Relaxed structures from a DFT study of interstitial F in amorphous In-Ga-Zn oxide (In:Ga:Zn = 4:1:1)

They can include metastable forms and reference structures, such as a clean host or a free molecule. Learned potentials proposed many of the starting structures, and made any amorphous part.

A periodic cell (FGa12In48O102Zn12, charge -1), relaxed in r2SCAN:
175
Lattice="13.1745 0 0 0 13.1745 0 0 0 13.1745" pbc="T T T"
In 7.713 0.339 0.134
O 7.02 9.48 0.115
In 10.303 3.788 0.212
In 5.62 11.049 0.302
Ga 2.871 0.198 0.448
Zn 3.586 8.659 0.359
O 1.171 12.737 0.42
O 7.846 6.614 0.537
Ga 10.953 7.164 0.481
O 1.381 3.47 0.804
O 4.893 7.132 0.799
O 12.744 7.252 0.809
Ga 10.706 10.681 0.82
Ga 6.587 7.912 0.877
O 6.204 1.806 1.088
O 12.611 10.367 1.115
O 2.079 9.79 1.22
O 8.915 1.596 1.341
In 0.598 5.474 1.269
O 3.466 1.646 1.418
Zn 12.98 2.545 1.366
O 4.041 12.227 1.351
O 11.204 12.441 1.353
O 3.881 4.644 1.525
O 6.959 12.261 1.705
O 12.007 4.31 1.78
O 9.218 4.314 1.944
O 4.743 9.736 1.856
In 7.558 3.022 2.149
O 1.911 6.869 2.07
In 0.46 8.679 2.138
In 0.002 12.337 2.096
Zn 5.351 0.353 2.166
Ga 2.855 3.195 2.169
O 10.202 7.246 2.168
O 9.64 10.189 2.288
In 10.44 0.805 2.448
Ga 3.209 10.844 2.375
In 5.069 5.955 2.593
In 8.413 6.272 2.593
O 12.636 1.164 2.694
O 6.787 7.731 2.739
Zn 8.272 11.46 2.934
O 6.79 4.91 3.127
O 1.779 11.994 3.143
Ga 10.312 8.764 3.255
O 1.456 3.247 3.469
In 10.791 4.254 3.52
O 12.087 8.995 3.566
In 5.531 9.208 3.717
O 4.137 3.22 3.811
O 4.203 7.456 3.785
O 10.242 2.268 3.931
Ga 2.196 7.018 3.872
O 9.532 12.744 4.009
O 4.905 0.394 4.055
F 0.283 6.344 4.11
O 1.587 8.753 4.077
O 7.179 2.427 4.154
O 3.944 10.845 4.211
O 6.981 10.73 4.295
O 9.37 5.513 4.437
Ga 5.385 2.135 4.587
In 13.086 2.054 4.554
O 9.229 8.335 4.658
In 2.751 12.848 4.783
O 12.208 3.87 5.024
In 2.595 3.728 5.136
O 2.792 5.772 5.072
In 8.841 1.379 5.207
In 7.697 4.613 5.329
Zn 12.678 8.592 5.338
Zn 2.454 9.914 5.293
In 5.803 12.089 5.466
O 12.537 0.276 5.561
In 10.861 12.123 5.608
O 1.784 1.388 5.675
In 4.661 6.696 5.699
O 6.069 8.403 5.706
Zn 12.772 5.5 5.793
In 7.973 9.509 5.836
O 5.882 5.135 6.131
Zn 9.777 6.975 6.059
O 7.217 0.334 6.198
O 11.758 10.342 6.228
O 1.64 11.579 6.213
O 11.723 7.108 6.327
O 5.19 2.368 6.403
O 9.219 11.05 6.538
O 4.138 12.934 6.488
O 8.442 3.041 6.553
O 9.896 0.447 6.839
O 0.93 8.616 6.817
O 3.66 9.785 6.873
Ga 0.489 0.527 7.108
O 8.523 5.774 7.096
O 2.717 3.627 7.151
O 6.569 10.838 7.205
O 0.623 5.434 7.418
O 3.663 7.183 7.396
O 9.058 8.489 7.447
In 3.484 1.736 7.457
In 0.217 10.517 7.524
In 6.845 2.09 7.595
In 5.475 9.063 7.696
In 3.155 11.678 7.803
In 8.138 12.372 7.791
O 12.711 2.015 7.87
Zn 6.284 5.406 8.021
Ga 2.501 8.559 7.955
In 10.311 10.046 8.132
O 12.68 12.42 8.22
O 2.011 0.416 8.289
In 9.418 4.332 8.277
In 2.648 5.453 8.254
In 12.765 7.164 8.255
In 10.983 0.941 8.514
O 6.451 7.335 8.543
O 11.362 5.116 8.587
In 13.063 3.874 8.765
O 12.14 9.261 8.802
O 1.945 10.211 8.839
O 6.954 3.696 8.995
O 7.141 0.605 9.068
O 1.684 7.296 9.124
O 9.782 11.957 9.135
O 9.693 2.482 9.199
O 4.574 5.334 9.174
In 8.478 7.5 9.174
O 4.209 1.819 9.445
O 4.414 8.982 9.507
O 4.097 12.126 9.66
O 1.675 4.33 9.768
O 9.116 5.689 10.016
O 9.708 9.12 10.135
Zn 13.044 12.205 10.133
In 5.124 3.667 10.316
In 2.51 0.596 10.387
In 5.236 7.2 10.369
In 5.548 0.257 10.519
O 11.694 0.561 10.497
O 12.413 7.009 10.457
In 8.191 2.319 10.644
Zn 11.15 5.468 10.647
In 3.2 10.379 10.573
O 12.308 3.734 10.863
In 11.831 9.024 10.947
O 1.598 11.911 10.975
O 7.422 7.736 11.072
In 1.363 7.174 11.175
In 10.186 12.307 11.191
O 1.004 1.727 11.348
O 6.198 2.126 11.38
O 11.995 11.114 11.399
Ga 12.32 1.991 11.468
O 5.832 5.436 11.568
O 0.804 9.116 11.572
O 8.955 0.704 11.686
In 1.608 3.679 11.742
O 3.5 7.353 11.687
In 7.968 5.693 11.852
O 3.745 3.619 11.979
In 8.632 9.277 11.99
O 3.78 0.627 12.066
O 6.431 12.359 12.062
O 8.587 3.708 12.174
O 4.007 10.193 12.395
O 1.601 5.632 12.524
O 10.488 5.756 12.561
In 0.831 10.825 12.707
O 9.368 11.171 12.727
In 3.932 5.589 12.79
O 10.588 8.8 12.825
Zn 4.776 2.233 12.975
O 11.621 2.167 13.157

A periodic cell (FGa12In48O102Zn12, charge -1), relaxed in HSE06:
175
Lattice="13.1745 0 0 0 13.1745 0 0 0 13.1745" pbc="T T T"
In 7.709 0.317 0.144
O 7.028 9.472 0.103
In 10.318 3.826 0.191
In 5.628 11.037 0.293
Ga 2.884 0.194 0.434
Zn 3.599 8.668 0.362
O 1.192 12.718 0.416
O 7.836 6.592 0.51
Ga 10.952 7.173 0.481
O 1.366 3.499 0.804
O 4.903 7.127 0.793
O 12.733 7.26 0.833
Ga 10.721 10.7 0.838
Ga 6.598 7.904 0.867
O 6.211 1.792 1.085
O 12.622 10.383 1.121
In 0.59 5.49 1.244
O 2.084 9.788 1.234
O 4.048 12.227 1.34
O 8.893 1.528 1.379
O 3.454 1.662 1.377
Zn 12.96 2.575 1.374
O 11.222 12.447 1.396
O 3.864 4.666 1.528
O 6.964 12.231 1.698
O 12.001 4.337 1.789
O 4.759 9.743 1.848
O 9.216 4.275 1.918
O 1.877 6.872 2.085
O 10.155 7.257 2.144
In 0.461 8.684 2.146
In 0.023 12.364 2.087
Zn 5.374 0.326 2.168
In 7.57 2.984 2.163
Ga 2.852 3.198 2.152
O 9.658 10.194 2.298
Ga 3.216 10.85 2.369
In 10.436 0.795 2.481
In 5.077 5.956 2.583
In 8.403 6.225 2.552
O 12.632 1.181 2.703
O 6.803 7.724 2.723
Zn 8.278 11.454 2.95
O 6.784 4.893 3.087
O 1.786 12.02 3.141
Ga 10.301 8.75 3.254
O 1.484 3.221 3.479
In 10.784 4.23 3.515
O 12.081 8.947 3.557
In 5.546 9.202 3.702
O 4.153 3.184 3.796
O 4.226 7.455 3.775
O 10.197 2.27 3.928
Ga 2.191 7.008 3.877
O 9.545 12.743 4.043
O 4.927 0.373 4.059
O 1.575 8.734 4.106
O 7.18 2.413 4.158
F 0.311 6.322 4.178
O 3.935 10.824 4.192
O 6.974 10.729 4.308
O 9.357 5.494 4.395
Ga 5.395 2.114 4.592
In 13.121 2.051 4.556
O 9.248 8.36 4.688
In 2.748 12.831 4.795
O 12.207 3.849 5.006
O 2.845 5.757 5.03
In 2.642 3.731 5.112
In 8.838 1.378 5.226
In 7.716 4.621 5.339
Zn 12.678 8.59 5.341
Zn 2.475 9.905 5.291
In 5.816 12.094 5.48
O 12.53 0.301 5.58
In 10.868 12.136 5.639
O 1.786 1.365 5.684
In 4.67 6.713 5.691
O 6.067 8.421 5.705
Zn 12.737 5.472 5.828
In 7.977 9.522 5.845
O 5.901 5.162 6.107
Zn 9.779 6.996 6.08
O 7.228 0.326 6.209
O 11.773 10.362 6.224
O 1.648 11.557 6.211
O 5.191 2.338 6.409
O 11.726 7.11 6.356
O 4.133 12.913 6.477
O 8.422 3.036 6.553
O 9.226 11.053 6.561
O 9.899 0.452 6.864
O 0.919 8.613 6.867
O 3.666 9.782 6.887
Ga 0.48 0.544 7.123
O 2.731 3.632 7.118
O 8.548 5.761 7.07
O 6.577 10.836 7.209
O 0.605 5.44 7.449
O 3.635 7.165 7.368
In 3.476 1.743 7.456
O 9.036 8.506 7.472
In 0.22 10.524 7.525
In 6.844 2.089 7.603
In 5.483 9.073 7.692
In 3.146 11.68 7.797
In 8.141 12.374 7.802
O 12.71 2.02 7.903
Zn 6.253 5.406 8.012
Ga 2.523 8.563 7.976
In 10.3 10.05 8.148
In 2.636 5.442 8.247
In 12.808 7.212 8.244
O 12.694 12.423 8.224
O 2.018 0.421 8.287
In 9.391 4.337 8.293
In 10.976 0.979 8.524
O 6.439 7.34 8.543
O 11.333 5.057 8.597
In 13.054 3.882 8.784
O 12.128 9.299 8.808
O 1.958 10.22 8.848
O 6.922 3.703 8.978
O 7.116 0.595 9.056
O 1.711 7.292 9.139
O 9.639 2.475 9.194
O 4.553 5.336 9.171
In 8.456 7.527 9.193
O 9.759 11.942 9.152
O 4.192 1.824 9.441
O 4.4 8.974 9.488
O 4.109 12.135 9.64
O 1.688 4.286 9.746
O 9.089 5.715 10.005
O 9.701 9.122 10.147
Zn 13.04 12.206 10.136
In 5.108 3.669 10.303
In 2.505 0.602 10.382
O 12.417 7.03 10.409
In 5.215 7.196 10.354
In 5.545 0.265 10.516
O 11.677 0.579 10.497
Zn 11.155 5.487 10.625
In 3.238 10.412 10.559
In 8.189 2.31 10.67
O 12.328 3.737 10.87
In 11.82 9.031 10.944
O 1.606 11.91 10.975
O 7.411 7.75 11.072
In 1.365 7.194 11.174
In 10.183 12.309 11.187
O 1.011 1.733 11.356
O 6.191 2.14 11.356
O 11.991 11.123 11.396
Ga 12.328 1.998 11.471
O 5.819 5.445 11.545
O 0.755 9.1 11.607
O 8.931 0.683 11.691
In 1.612 3.688 11.731
O 3.501 7.344 11.689
In 7.937 5.692 11.825
O 3.777 0.625 12.045
O 3.746 3.637 11.976
In 8.645 9.275 11.999
O 8.612 3.73 12.144
O 6.408 12.372 12.07
O 4.019 10.19 12.379
O 1.586 5.64 12.499
O 10.528 5.765 12.551
In 0.824 10.821 12.702
O 9.397 11.166 12.727
In 3.934 5.593 12.788
O 10.592 8.793 12.811
Zn 4.777 2.228 12.968
O 11.613 2.2 13.149
